Relaxed structures from a DFT study of an adatom of Ti on free-standing monolayer 1T-ZrS2

They can include metastable forms and reference structures, such as a clean host or a free molecule. Learned potentials proposed many of the starting structures, and made any amorphous part.

A slab (S72TiZr36, charge +1, net moment 1 μB), relaxed in r2SCAN+rVV10:
109
Lattice="22.0701 0 0 -11.035 19.1132 0 0 0 19" pbc="T T F"
S 1.851 1.063 7.591
S 5.52 1.072 7.634
S 9.196 1.073 7.639
S 12.875 1.081 7.639
S 16.533 1.093 7.588
S 20.243 1.068 7.589
S 0.009 4.266 7.578
S 3.693 4.258 7.618
S 14.706 4.268 7.649
S 18.373 4.269 7.593
S -1.842 7.435 7.62
S 1.853 7.433 7.627
S -3.685 10.617 7.638
S 0.002 10.616 7.625
S 3.691 10.613 7.636
S -5.524 13.803 7.642
S -1.842 13.805 7.626
S 1.845 13.801 7.619
S 5.536 13.793 7.639
S 9.208 13.774 7.643
S -7.36 16.989 7.634
S -3.682 16.995 7.632
S -0.001 16.998 7.623
S 3.686 16.994 7.62
S 7.373 16.962 7.589
S 11.04 16.972 7.607
S 7.36 4.257 7.659
S 11.043 4.26 7.671
S 5.529 7.431 7.657
S 9.204 7.436 7.687
S 12.873 7.433 7.685
S 16.534 7.434 7.655
S 7.372 10.615 7.672
S 11.035 10.616 7.688
S 14.703 10.614 7.665
S 12.865 13.79 7.662
Zr 7.3 19.085 8.891
Zr -1.841 3.23 8.967
Zr 1.877 3.213 9.003
Zr 16.51 3.234 9.042
Zr 0.01 6.381 9.047
Zr 9.213 15.84 9.017
Zr 1.83 15.926 9.046
Zr -10.998 19.094 8.984
Zr 3.693 0.007 9.064
Zr 7.36 0.004 9.076
Zr 11.026 0.005 9.07
Zr 14.688 -0.002 9.068
Zr 5.526 3.183 9.096
Zr 9.195 3.189 9.093
Zr 12.864 3.183 9.116
Zr -3.677 6.386 9.058
Zr 3.683 6.381 9.091
Zr 7.359 6.366 9.113
Zr 11.033 6.367 9.132
Zr 14.709 6.39 9.127
Zr 5.52 9.547 9.092
Zr 9.196 9.546 9.134
Zr 12.876 9.55 9.122
Zr -5.512 9.563 9.088
Zr -1.836 9.56 9.065
Zr 1.839 9.559 9.065
Zr -7.344 12.74 9.09
Zr -3.674 12.745 9.073
Zr -0.003 12.743 9.06
Zr 3.67 12.733 9.062
Zr 7.341 12.718 9.119
Zr 11.057 12.715 9.135
Zr -9.178 15.917 9.071
Zr -5.51 15.931 9.073
Zr -1.84 15.93 9.063
Zr 5.497 15.906 9.065
S 0.038 2.148 10.539
S 3.66 2.127 10.502
S 7.354 2.115 10.529
S 11.034 2.109 10.535
S 14.733 2.116 10.514
S 18.377 2.106 10.538
S -1.833 5.275 10.487
S 1.83 5.292 10.497
S 5.504 5.303 10.536
S 16.576 5.292 10.528
S -3.665 8.486 10.514
S 0.001 8.485 10.501
S 3.668 8.497 10.524
S -5.507 11.685 10.528
S -1.832 11.68 10.507
S 1.838 11.683 10.504
S 5.502 11.684 10.533
S -7.358 14.879 10.522
S -3.674 14.87 10.51
S 0.007 14.869 10.497
S 3.68 14.874 10.5
S 7.368 14.886 10.504
S 11.021 14.891 10.523
S -1.836 18.048 10.51
S 1.849 18.046 10.504
S 9.171 18.041 10.532
S -9.224 18.072 10.498
S -5.525 18.056 10.512
S 5.56 18.074 10.462
S 9.191 5.298 10.556
S 12.884 5.301 10.56
S 7.344 8.494 10.554
S 11.041 8.495 10.57
S 14.73 8.501 10.556
S 9.193 11.689 10.56
S 12.889 11.688 10.56
Ti 20.259 1.073 11.422

A slab (S72TiZr36, charge +2, net moment 2 μB), relaxed in HSE06:
109
Lattice="22.0655 0 0 -11.0328 19.1093 0 0 0 19" pbc="T T F"
S 20.207 1.048 7.477
S 1.869 1.11 7.52
S 16.529 1.067 7.516
S 0.059 4.248 7.518
S 18.344 4.241 7.485
S -1.832 7.424 7.527
S 16.521 7.422 7.543
S -3.683 10.611 7.522
S 0.016 10.612 7.544
S 14.686 10.602 7.548
S -5.524 13.798 7.523
S -1.833 13.804 7.534
S 12.848 13.782 7.547
S 11.005 16.949 7.493
S -7.36 16.995 7.529
S -3.674 17.001 7.542
S 7.353 16.964 7.523
S 5.526 1.096 7.587
S 9.194 1.086 7.591
S 12.859 1.081 7.58
S 3.718 4.269 7.605
S 7.353 4.26 7.643
S 11.022 4.255 7.625
S 14.661 4.257 7.555
S 1.874 7.422 7.589
S 5.527 7.423 7.645
S 12.847 7.421 7.602
S 3.699 10.604 7.595
S 7.357 10.603 7.63
S 11.01 10.602 7.605
S 1.851 13.799 7.558
S 5.529 13.78 7.586
S 9.178 13.755 7.564
S 0.005 16.996 7.556
S 3.68 16.986 7.554
S 9.184 7.426 7.651
Zr -1.837 3.26 8.761
Zr -10.965 19.074 8.767
Zr 16.444 3.228 8.907
Zr -1.842 9.569 8.947
Zr 9.179 15.812 8.92
Zr -5.505 15.914 8.947
Zr 7.311 19.084 8.87
Zr 1.951 3.249 8.971
Zr -3.693 6.405 8.952
Zr 0.003 6.411 8.976
Zr 14.691 6.401 9.028
Zr -5.52 9.566 8.956
Zr 1.837 9.57 8.995
Zr 12.865 9.55 9.016
Zr -7.346 12.73 8.958
Zr -3.675 12.741 8.953
Zr -0.005 12.742 8.974
Zr 3.664 12.738 9.005
Zr 11.051 12.706 9.034
Zr -9.171 15.893 8.957
Zr -1.839 15.918 8.973
Zr 1.829 15.918 8.986
Zr 5.495 15.904 8.981
Zr -7.316 19.092 8.977
Zr -3.664 19.1 8.993
Zr -0.009 19.098 9.002
Zr 3.649 19.101 8.976
Zr 5.563 3.182 9.085
Zr 9.196 3.187 9.058
Zr 12.829 3.181 9.055
Zr 3.698 6.41 9.086
Zr 7.363 6.374 9.102
Zr 11.025 6.373 9.077
Zr 9.193 9.545 9.08
Zr 5.52 9.554 9.062
Zr 7.331 12.704 9.062
S -1.85 5.251 10.34
S -9.247 18.067 10.344
S -0.05 2.096 10.393
S 3.646 2.106 10.441
S 14.747 2.124 10.417
S 18.401 2.148 10.39
S 1.807 5.288 10.441
S 16.565 5.285 10.39
S -3.676 8.483 10.388
S -0.022 8.487 10.411
S 14.731 8.504 10.436
S -5.514 11.678 10.391
S -1.849 11.671 10.392
S 1.823 11.682 10.428
S 12.893 11.688 10.438
S -7.361 14.869 10.39
S -3.688 14.858 10.392
S -0.005 14.86 10.412
S 3.681 14.875 10.428
S 7.373 14.894 10.426
S 11.024 14.887 10.398
S -5.531 18.031 10.411
S -1.843 18.032 10.426
S 1.851 18.046 10.425
S 5.555 18.072 10.391
S 9.221 18.053 10.397
S 7.359 2.092 10.484
S 11.037 2.1 10.475
S 5.506 5.301 10.513
S 9.202 5.296 10.512
S 12.891 5.305 10.476
S 3.652 8.511 10.486
S 7.349 8.504 10.514
S 11.052 8.503 10.491
S 5.498 11.691 10.48
S 9.202 11.694 10.481
Ti 20.188 1.045 11.523

A slab (S72TiZr36, charge +1, net moment 3 μB), relaxed in HSE06:
109
Lattice="22.0655 0 0 -11.0328 19.1093 0 0 0 19" pbc="T T F"
S 1.841 1.058 7.587
S 5.516 1.071 7.609
S 9.193 1.069 7.607
S 12.871 1.073 7.607
S 16.55 1.06 7.586
S 20.227 1.062 7.621
S -0.002 4.248 7.588
S 18.39 4.248 7.588
S 3.69 4.253 7.601
S 7.354 4.251 7.625
S 11.035 4.252 7.626
S 14.698 4.254 7.602
S -1.839 7.424 7.601
S 1.847 7.425 7.607
S 5.52 7.426 7.623
S 9.195 7.43 7.634
S 12.868 7.426 7.626
S 16.54 7.425 7.609
S -3.68 10.612 7.596
S 0.002 10.612 7.594
S 3.684 10.611 7.604
S 7.361 10.614 7.622
S 11.028 10.614 7.624
S 14.704 10.612 7.608
S -5.521 13.801 7.596
S -1.84 13.801 7.591
S 1.842 13.8 7.593
S 5.526 13.796 7.604
S 9.195 13.787 7.599
S 12.864 13.795 7.608
S -7.36 16.99 7.602
S -3.68 16.99 7.596
S 0.001 16.99 7.594
S 3.683 16.99 7.597
S 7.354 16.988 7.586
S 11.036 16.987 7.587
Zr 3.693 0 9.031
Zr 14.693 -0.001 9.027
Zr -1.839 3.218 8.999
Zr 1.886 3.211 8.976
Zr 9.194 3.187 9.048
Zr 16.502 3.212 8.977
Zr -3.685 6.383 9.03
Zr 0.009 6.383 9.03
Zr -5.515 9.561 9.032
Zr -1.839 9.558 9.025
Zr 1.838 9.561 9.029
Zr 5.519 9.552 9.044
Zr 12.869 9.552 9.048
Zr -7.348 12.737 9.032
Zr -3.675 12.741 9.024
Zr -0.002 12.74 9.023
Zr 3.671 12.737 9.027
Zr -9.186 15.91 9.029
Zr -5.513 15.922 9.027
Zr -1.839 15.922 9.024
Zr 1.835 15.922 9.022
Zr 5.508 15.91 9.026
Zr 9.195 15.867 8.975
Zr -11.005 19.093 8.999
Zr -3.673 19.105 9.032
Zr -0.006 19.105 9.03
Zr 7.326 19.092 8.996
Zr 5.535 3.18 9.064
Zr 12.853 3.181 9.065
Zr 3.684 6.386 9.063
Zr 7.358 6.371 9.067
Zr 11.029 6.371 9.069
Zr 14.704 6.387 9.066
Zr 9.194 9.551 9.067
Zr 7.342 12.724 9.061
Zr 11.046 12.724 9.063
S 3.663 2.127 10.462
S 7.357 2.113 10.483
S 11.031 2.112 10.482
S 14.725 2.125 10.461
S 0.05 2.151 10.518
S 18.337 2.151 10.518
S -1.839 5.292 10.469
S 1.835 5.294 10.461
S 5.51 5.305 10.491
S 9.193 5.301 10.495
S 12.877 5.304 10.492
S 16.554 5.293 10.463
S -3.674 8.489 10.464
S -0.002 8.49 10.463
S 3.67 8.5 10.48
S 7.349 8.496 10.493
S 11.038 8.496 10.495
S 14.718 8.5 10.483
S -5.512 11.68 10.464
S -1.838 11.678 10.457
S 1.836 11.68 10.461
S 5.506 11.681 10.478
S 9.193 11.684 10.489
S 12.881 11.681 10.482
S -7.357 14.866 10.464
S -3.677 14.862 10.458
S 0.001 14.862 10.456
S 3.679 14.866 10.46
S 7.365 14.872 10.458
S 11.022 14.873 10.461
S -5.52 18.046 10.465
S -1.838 18.043 10.464
S 1.844 18.046 10.461
S 9.193 17.99 10.517
S -9.208 18.055 10.468
S 5.53 18.055 10.465
Ti 20.226 1.061 11.414

A slab (S72TiZr36, charge +1, net moment 1 μB), relaxed in HSE06:
109
Lattice="22.0655 0 0 -11.0328 19.1093 0 0 0 19" pbc="T T F"
S 1.833 1.055 7.587
S 5.509 1.066 7.607
S 9.191 1.071 7.603
S 12.876 1.081 7.606
S 16.536 1.102 7.569
S 20.248 1.07 7.59
S -0.002 4.272 7.552
S 3.683 4.258 7.585
S 7.357 4.256 7.619
S 11.044 4.262 7.638
S 14.715 4.272 7.632
S 18.375 4.277 7.58
S -1.846 7.442 7.593
S 1.849 7.438 7.59
S 5.527 7.434 7.616
S 16.531 7.44 7.637
S -3.687 10.619 7.621
S -0.004 10.617 7.597
S 3.689 10.612 7.601
S 7.373 10.616 7.644
S -5.527 13.802 7.628
S -1.848 13.803 7.601
S 1.841 13.798 7.585
S 5.537 13.789 7.61
S 9.212 13.766 7.628
S -7.366 16.986 7.626
S -3.689 16.991 7.609
S -0.006 16.996 7.589
S 3.686 16.993 7.59
S 7.384 16.951 7.569
S 11.034 16.974 7.614
S 9.206 7.44 7.654
S 12.876 7.436 7.663
S 11.037 10.618 7.672
S 14.7 10.616 7.655
S 12.86 13.79 7.657
Zr 7.288 19.07 8.84
Zr 3.688 0.019 9.046
Zr 7.355 0.009 9.042
Zr 11.02 0.011 9.029
Zr 14.678 0.004 9.039
Zr -1.841 3.214 8.997
Zr 1.842 3.222 8.965
Zr 9.193 3.191 9.045
Zr 16.54 3.246 9.022
Zr -3.669 6.383 9.023
Zr 0.006 6.373 9
Zr 3.677 6.378 9.039
Zr 5.514 9.54 9.049
Zr -1.835 9.56 9.04
Zr 1.833 9.555 9.025
Zr -3.674 12.744 9.048
Zr -0.006 12.742 9.024
Zr 3.663 12.727 9.017
Zr 9.214 15.81 8.996
Zr -1.842 15.929 9.029
Zr 1.825 15.925 8.999
Zr 5.485 15.897 9.03
Zr -11.006 19.09 8.993
Zr 5.511 3.185 9.05
Zr 12.873 3.185 9.076
Zr 7.355 6.362 9.063
Zr 11.031 6.363 9.091
Zr 14.709 6.388 9.097
Zr 9.194 9.539 9.103
Zr 12.877 9.544 9.101
Zr -5.506 9.561 9.068
Zr -7.339 12.739 9.072
Zr 7.333 12.704 9.09
Zr 11.061 12.701 9.121
Zr -9.171 15.915 9.06
Zr -5.51 15.933 9.053
S 1.83 5.301 10.45
S 5.557 18.067 10.414
S 3.663 2.138 10.457
S 7.353 2.122 10.476
S 11.028 2.112 10.482
S 14.723 2.115 10.469
S 18.361 2.083 10.513
S 0.063 2.153 10.519
S -1.827 5.295 10.463
S 5.501 5.308 10.48
S 9.186 5.298 10.503
S 12.879 5.3 10.518
S 16.577 5.295 10.499
S -3.662 8.488 10.481
S 0.006 8.487 10.456
S 3.667 8.495 10.472
S 7.338 8.488 10.505
S 11.035 8.489 10.531
S 14.727 8.497 10.526
S -5.503 11.687 10.5
S -1.828 11.684 10.471
S 1.839 11.684 10.457
S 5.494 11.679 10.488
S 9.184 11.681 10.526
S 12.887 11.682 10.537
S -7.354 14.877 10.5
S -3.67 14.872 10.476
S 0.009 14.87 10.451
S 3.675 14.87 10.453
S 7.36 14.879 10.465
S 11.013 14.886 10.501
S 1.844 18.042 10.456
S 9.15 18.042 10.505
S -9.219 18.069 10.482
S -5.521 18.059 10.479
S -1.835 18.05 10.465
Ti 20.269 1.081 11.448

A slab (S72TiZr36, charge +1, net moment 1 μB), relaxed in HSE06:
109
Lattice="22.0655 0 0 -11.0328 19.1093 0 0 0 19" pbc="T T F"
S 18.359 4.234 7.543
S 11.007 16.968 7.541
S 16.518 1.03 7.572
S 20.191 1.042 7.562
S 1.874 1.117 7.586
S 12.855 1.064 7.632
S 0.064 4.249 7.588
S 14.68 4.223 7.592
S -1.827 7.421 7.589
S 12.852 7.414 7.607
S 16.544 7.416 7.571
S -3.678 10.613 7.57
S 0.017 10.617 7.605
S 7.344 10.608 7.65
S 11.008 10.608 7.606
S 14.699 10.61 7.564
S -5.519 13.803 7.57
S -1.83 13.807 7.598
S 1.845 13.804 7.63
S 5.51 13.788 7.63
S 9.158 13.788 7.59
S 12.856 13.804 7.569
S -7.357 17.001 7.588
S -3.669 17.001 7.606
S 0.005 16.991 7.631
S 3.663 16.979 7.614
S 7.312 16.978 7.571
S 5.528 1.096 7.652
S 9.195 1.077 7.652
S 11.019 4.241 7.651
S 3.714 4.268 7.67
S 7.348 4.253 7.693
S 1.873 7.424 7.653
S 5.519 7.422 7.693
S 9.176 7.421 7.665
S 3.691 10.61 7.651
Zr -1.827 3.256 8.829
Zr -10.965 19.084 8.826
Zr 16.501 3.142 8.972
Zr 1.957 3.253 9.045
Zr -0.003 6.418 9.044
Zr 14.714 6.36 9.031
Zr 18.361 6.387 9.023
Zr -1.85 9.567 9
Zr 12.865 9.551 9.013
Zr 16.533 9.554 8.998
Zr -3.681 12.738 9.005
Zr -0.003 12.746 9.042
Zr 11.026 12.748 9.029
Zr 14.702 12.726 8.997
Zr -5.511 15.91 9
Zr -1.835 15.919 9.043
Zr 5.518 15.934 9.021
Zr 9.133 15.905 8.971
Zr 12.873 15.893 9.02
Zr -7.315 19.084 9.042
Zr 3.686 19.107 9.023
Zr 18.385 0 9.071
Zr 5.571 3.183 9.146
Zr 9.213 3.188 9.104
Zr 12.864 3.179 9.072
Zr 3.703 6.419 9.146
Zr 7.374 6.381 9.138
Zr 11.043 6.376 9.077
Zr 1.84 9.578 9.055
Zr 5.528 9.57 9.103
Zr 9.204 9.561 9.076
Zr 7.346 12.737 9.069
Zr 3.673 12.754 9.073
Zr 1.841 15.926 9.074
Zr -3.657 19.099 9.056
Zr 0.009 19.099 9.074
S -1.846 5.258 10.408
S 16.552 5.303 10.432
S -3.684 8.489 10.437
S 14.717 8.499 10.443
S -5.525 11.673 10.43
S -1.857 11.668 10.45
S 12.88 11.681 10.442
S -7.363 14.86 10.436
S 11.03 14.868 10.43
S -9.242 18.067 10.406
S -0.056 2.09 10.48
S 3.65 2.107 10.508
S 7.367 2.097 10.542
S 11.047 2.115 10.52
S 14.742 2.123 10.482
S 18.385 2.212 10.495
S 1.812 5.293 10.508
S 9.216 5.308 10.539
S 12.893 5.309 10.491
S -0.024 8.493 10.473
S 3.661 8.517 10.541
S 7.366 8.514 10.539
S 11.054 8.506 10.493
S 1.822 11.68 10.494
S 5.516 11.695 10.519
S 9.204 11.697 10.489
S -3.696 14.852 10.45
S -0.013 14.855 10.487
S 3.686 14.872 10.493
S 7.37 14.891 10.479
S -5.529 18.027 10.473
S -1.846 18.033 10.495
S 9.271 18 10.493
S 1.851 18.051 10.494
S 5.529 18.055 10.495
S 5.518 5.31 10.565
Ti 20.138 1.009 11.459

A slab (S72TiZr36, net moment 2 μB), relaxed in HSE06:
109
Lattice="22.0655 0 0 -11.0328 19.1093 0 0 0 19" pbc="T T F"
S 1.856 1.037 7.599
S 5.524 1.056 7.627
S 9.197 1.059 7.638
S 12.875 1.069 7.649
S 16.547 1.066 7.637
S 20.235 1.058 7.643
S -0.01 4.24 7.616
S 3.675 4.228 7.613
S 7.357 4.24 7.626
S 11.041 4.244 7.646
S 14.706 4.25 7.644
S 18.383 4.247 7.637
S -1.842 7.422 7.642
S 1.831 7.422 7.62
S 5.515 7.423 7.615
S 9.201 7.428 7.627
S 12.878 7.426 7.646
S 16.545 7.425 7.65
S -3.677 10.613 7.637
S 0 10.613 7.628
S 3.674 10.619 7.613
S 7.362 10.622 7.615
S 11.04 10.619 7.626
S 14.715 10.615 7.639
S -5.512 13.801 7.64
S -1.837 13.8 7.635
S 1.842 13.804 7.628
S 5.521 13.813 7.62
S 9.209 13.813 7.613
S 12.881 13.798 7.627
S -7.344 16.98 7.628
S -3.675 16.982 7.64
S 0.003 16.987 7.637
S 3.685 16.994 7.641
S 7.356 16.998 7.616
S 11.063 16.984 7.6
Zr 3.663 0.003 9.042
Zr 1.831 3.139 9.02
Zr -1.839 3.202 9.039
Zr 16.505 3.211 9.034
Zr 7.345 6.372 9.049
Zr 5.52 9.553 9.036
Zr 9.187 9.563 9.049
Zr 12.862 15.936 9.042
Zr 9.23 15.954 9.02
Zr 7.341 19.102 9.039
Zr -0.003 0.003 9.099
Zr 5.504 3.177 9.056
Zr 9.181 3.187 9.065
Zr 12.85 3.181 9.098
Zr 3.664 6.348 9.053
Zr -3.677 6.381 9.076
Zr 0.017 6.359 9.07
Zr 11.024 6.375 9.075
Zr 14.703 6.391 9.099
Zr 1.85 9.548 9.057
Zr -5.515 9.564 9.07
Zr -1.83 9.552 9.064
Zr 12.864 9.565 9.065
Zr -7.355 12.749 9.071
Zr -3.674 12.741 9.069
Zr 0.006 12.736 9.061
Zr 3.689 12.734 9.057
Zr 7.367 12.762 9.053
Zr 11.033 12.755 9.056
Zr -5.52 15.927 9.078
Zr -1.838 15.922 9.069
Zr 1.846 15.918 9.064
Zr 5.534 15.915 9.07
Zr -3.685 19.105 9.071
Zr -0.007 19.104 9.069
Zr 3.669 19.104 9.076
S 3.672 2.12 10.493
S 7.351 2.123 10.498
S 11.024 2.119 10.512
S 14.717 2.128 10.509
S -1.837 5.293 10.51
S 1.846 5.305 10.485
S 5.512 5.303 10.486
S 9.184 5.31 10.496
S 12.866 5.312 10.517
S 16.548 5.301 10.509
S -3.673 8.492 10.505
S 0.007 8.489 10.494
S 3.684 8.492 10.478
S 7.352 8.495 10.481
S 11.027 8.501 10.497
S 14.71 8.503 10.512
S -5.512 11.678 10.505
S -1.831 11.674 10.498
S 1.847 11.674 10.489
S 5.521 11.674 10.478
S 9.196 11.684 10.486
S 12.87 11.682 10.498
S -7.36 14.865 10.498
S -3.671 14.86 10.505
S 0.007 14.859 10.497
S 3.685 14.859 10.494
S 7.362 14.859 10.484
S 11.033 14.87 10.493
S -9.192 18.047 10.518
S -1.836 18.045 10.504
S 1.842 18.045 10.505
S -5.52 18.051 10.498
S 5.531 18.054 10.51
S 18.344 2.149 10.576
S 0.051 2.179 10.576
S 9.171 17.976 10.576
Ti 20.246 1.051 11.401

A slab (S72TiZr36, net moment 4 μB), relaxed in HSE06:
109
Lattice="22.0655 0 0 -11.0328 19.1093 0 0 0 19" pbc="T T F"
S 1.843 1.06 7.596
S 5.516 1.067 7.602
S 9.194 1.065 7.606
S 12.872 1.068 7.601
S 16.546 1.061 7.596
S 20.227 1.062 7.641
S 7.355 4.249 7.611
S 11.035 4.25 7.612
S 0.001 4.251 7.595
S 3.685 4.251 7.597
S 14.704 4.252 7.597
S 18.388 4.251 7.596
S -1.838 7.43 7.61
S 1.844 7.429 7.602
S 5.518 7.43 7.611
S 9.195 7.432 7.608
S 12.871 7.43 7.612
S 16.545 7.429 7.602
S -3.677 10.616 7.606
S 0.001 10.616 7.606
S 3.681 10.616 7.606
S 7.358 10.617 7.612
S 11.031 10.617 7.612
S 14.709 10.616 7.607
S -5.517 13.802 7.606
S -1.838 13.802 7.6
S 1.841 13.802 7.605
S 5.522 13.8 7.602
S 9.195 13.794 7.598
S 12.867 13.799 7.603
S -7.357 16.988 7.611
S -3.678 16.987 7.606
S 0.002 16.988 7.605
S 3.681 16.988 7.61
S 7.353 16.984 7.597
S 11.036 16.984 7.598
Zr 3.696 0.002 9.039
Zr 7.361 -0.001 9.038
Zr 11.028 -0.001 9.037
Zr 14.692 0.002 9.038
Zr -1.838 3.231 9.009
Zr 1.885 3.211 8.994
Zr 9.195 3.19 9.039
Zr 16.503 3.213 8.995
Zr -3.687 6.386 9.038
Zr 0.011 6.385 9.038
Zr 7.359 6.372 9.05
Zr -5.517 9.561 9.038
Zr -1.838 9.559 9.037
Zr 1.84 9.561 9.038
Zr 5.521 9.553 9.039
Zr 12.869 9.553 9.04
Zr -7.35 12.737 9.039
Zr -3.675 12.741 9.039
Zr -0.001 12.741 9.039
Zr 3.674 12.737 9.037
Zr -9.186 15.909 9.039
Zr -5.513 15.924 9.038
Zr -1.838 15.923 9.039
Zr 1.837 15.924 9.036
Zr 5.509 15.909 9.039
Zr 9.196 15.871 8.995
Zr -10.995 19.088 9.012
Zr 7.316 19.088 9.008
Zr 5.534 3.185 9.056
Zr 12.855 3.185 9.056
Zr 3.686 6.385 9.055
Zr 11.031 6.372 9.051
Zr 14.703 6.386 9.057
Zr 9.195 9.552 9.051
Zr 7.346 12.726 9.057
Zr 11.043 12.725 9.057
S 3.671 2.13 10.469
S 7.36 2.12 10.48
S 11.03 2.12 10.48
S 14.719 2.13 10.468
S 0.053 2.154 10.534
S 18.336 2.154 10.534
S -1.838 5.296 10.488
S 1.841 5.299 10.468
S 5.515 5.308 10.49
S 9.194 5.304 10.482
S 12.874 5.308 10.491
S 16.549 5.299 10.469
S -3.675 8.491 10.475
S 0 8.492 10.475
S 3.677 8.499 10.48
S 7.352 8.496 10.482
S 11.037 8.496 10.482
S 14.713 8.499 10.481
S -5.515 11.679 10.481
S -1.838 11.677 10.473
S 1.839 11.679 10.479
S 5.511 11.677 10.48
S 9.195 11.68 10.491
S 12.878 11.677 10.482
S -7.356 14.866 10.475
S -3.678 14.864 10.474
S 0.002 14.864 10.473
S 3.679 14.866 10.474
S 7.365 14.868 10.469
S 11.025 14.868 10.47
S -5.518 18.049 10.475
S -1.838 18.048 10.48
S 1.842 18.049 10.474
S 9.194 17.989 10.534
S -9.204 18.055 10.489
S 5.528 18.055 10.488
Ti 20.228 1.062 11.405

A slab (S72TiZr36), relaxed in HSE06:
109
Lattice="22.0655 0 0 -11.0328 19.1093 0 0 0 19" pbc="T T F"
S 1.861 1.058 7.604
S 5.52 1.062 7.634
S 9.198 1.06 7.645
S 16.554 1.057 7.636
S 20.215 1.053 7.611
S 3.665 4.238 7.629
S 7.353 4.245 7.643
S 14.711 4.25 7.636
S 0.01 4.264 7.601
S 18.385 4.258 7.601
S -1.84 7.434 7.626
S 1.843 7.433 7.628
S 5.516 7.428 7.64
S 9.196 7.432 7.648
S 12.873 7.429 7.647
S 16.543 7.431 7.636
S -3.676 10.618 7.635
S 0.004 10.618 7.637
S 3.68 10.62 7.639
S 7.36 10.622 7.649
S 11.032 10.619 7.647
S 14.709 10.616 7.64
S -5.515 13.803 7.638
S -1.834 13.805 7.639
S 1.846 13.806 7.645
S 5.525 13.806 7.65
S 9.199 13.8 7.638
S 12.869 13.797 7.639
S -7.352 16.983 7.633
S -3.674 16.989 7.643
S 0.007 16.99 7.647
S 7.356 16.991 7.636
S 11.043 16.976 7.604
S 12.88 1.065 7.652
S 11.04 4.246 7.651
S 3.688 16.992 7.656
Zr 0.005 0.009 9.026
Zr -1.826 3.183 9.024
Zr 1.801 3.163 9.048
Zr 16.548 3.213 9.02
Zr -3.67 6.367 9.049
Zr 0.003 6.355 9.05
Zr 9.218 15.909 9.024
Zr 7.341 19.1 9.049
Zr 3.667 0.009 9.057
Zr 7.348 0.007 9.079
Zr 11.028 0.004 9.083
Zr 14.705 0.009 9.087
Zr 5.489 3.181 9.072
Zr 9.184 3.187 9.073
Zr 12.872 3.181 9.096
Zr 3.662 6.347 9.068
Zr 7.345 6.363 9.071
Zr 11.028 6.366 9.081
Zr 14.713 6.379 9.084
Zr 1.842 9.544 9.072
Zr 5.514 9.544 9.068
Zr -5.51 9.557 9.065
Zr -1.832 9.552 9.066
Zr 9.189 9.552 9.08
Zr 12.87 9.553 9.073
Zr -7.35 12.743 9.068
Zr -3.673 12.741 9.067
Zr 0.004 12.739 9.07
Zr 3.679 12.732 9.078
Zr 7.353 12.74 9.095
Zr 11.043 12.736 9.085
Zr -9.192 15.931 9.055
Zr -5.515 15.931 9.073
Zr -1.837 15.928 9.074
Zr 1.843 15.927 9.079
Zr 5.522 15.915 9.086
S 3.671 2.115 10.501
S 7.352 2.124 10.507
S 11.03 2.123 10.515
S 14.722 2.133 10.506
S -1.838 5.288 10.496
S 1.827 5.308 10.497
S 5.507 5.304 10.507
S 9.19 5.308 10.511
S 12.878 5.312 10.516
S 16.56 5.301 10.497
S -3.675 8.485 10.494
S -0.001 8.487 10.495
S 3.676 8.49 10.502
S 7.352 8.49 10.509
S 11.036 8.494 10.511
S 14.717 8.497 10.509
S -5.513 11.678 10.502
S -1.837 11.677 10.501
S 1.84 11.677 10.505
S 5.514 11.674 10.512
S 9.2 11.68 10.516
S 12.878 11.679 10.51
S -7.36 14.867 10.499
S -3.676 14.862 10.504
S 0.003 14.862 10.507
S 3.683 14.864 10.514
S 7.369 14.866 10.506
S 11.032 14.873 10.501
S -5.522 18.049 10.502
S -1.838 18.047 10.511
S -9.212 18.058 10.501
S 1.845 18.05 10.516
S 5.537 18.059 10.522
S 0.045 2.15 10.601
S 18.341 2.153 10.575
S 9.195 17.991 10.576
Ti 20.224 1.06 11.399
